Relaxed point defects in SrIr3Te6 (P-31m)

Each is one defect in a periodic cell, named by the atoms that it adds and removes. Nearby atoms may have rearranged, and its site needn't be the most stable one. Unless it was free, the lattice is the bulk crystal's, which may come from another functional.

One Sr vacancy (Ir18Sr5Te36), relaxed in r2SCAN:
59
Lattice="-10.4894 -6.0561 0 10.4894 -6.0561 0 0 0 14.3401" pbc="T T T"
Sr 3.496 -6.056 0.002
Te -1.155 -10.111 2.221
Te -4.684 -8.112 2.233
Te 2.309 -8.112 2.23
Te -8.179 -6.056 2.221
Te -1.122 -6.056 2.233
Te 5.871 -6.056 2.23
Te -4.684 -4 2.233
Te 2.309 -4 2.23
Te -1.155 -2.001 2.221
Ir 0 -8.09 3.549
Ir -3.496 -6.056 3.537
Ir -7.006 -4.045 3.549
Ir 0 -4.023 3.549
Ir 7.006 -4.045 3.549
Ir -3.484 -2.011 3.549
Ir 3.484 -2.011 3.549
Ir 3.496 -6.056 3.553
Ir 0 0 3.599
Te 1.188 -10.055 4.89
Te -2.311 -8.109 4.86
Te 4.675 -8.097 4.883
Te -5.867 -6.056 4.86
Te 1.14 -6.056 4.883
Te 8.114 -6.056 4.89
Te -2.311 -4.003 4.86
Te 4.675 -4.015 4.883
Te 1.188 -2.057 4.89
Sr -3.496 -6.056 7.156
Sr 3.496 -6.056 7.184
Sr 0 0 7.17
Te -1.188 -10.055 9.45
Te -4.675 -8.097 9.457
Te 2.311 -8.109 9.48
Te -8.114 -6.056 9.45
Te -1.14 -6.056 9.457
Te 5.867 -6.056 9.48
Te -4.675 -4.015 9.457
Te 2.311 -4.003 9.48
Te -1.188 -2.057 9.45
Ir 0 0 10.741
Ir 0 -8.09 10.791
Ir -3.496 -6.056 10.788
Ir 3.496 -6.056 10.803
Ir -7.006 -4.045 10.791
Ir 0 -4.023 10.791
Ir 7.006 -4.045 10.791
Ir -3.484 -2.011 10.791
Ir 3.484 -2.011 10.791
Te 1.155 -10.111 12.12
Te -2.309 -8.112 12.11
Te 4.684 -8.112 12.107
Te -5.871 -6.056 12.11
Te 1.122 -6.056 12.107
Te 8.179 -6.056 12.12
Te -2.309 -4 12.11
Te 4.684 -4 12.107
Te 1.155 -2.001 12.12
Sr -3.496 -6.056 14.338
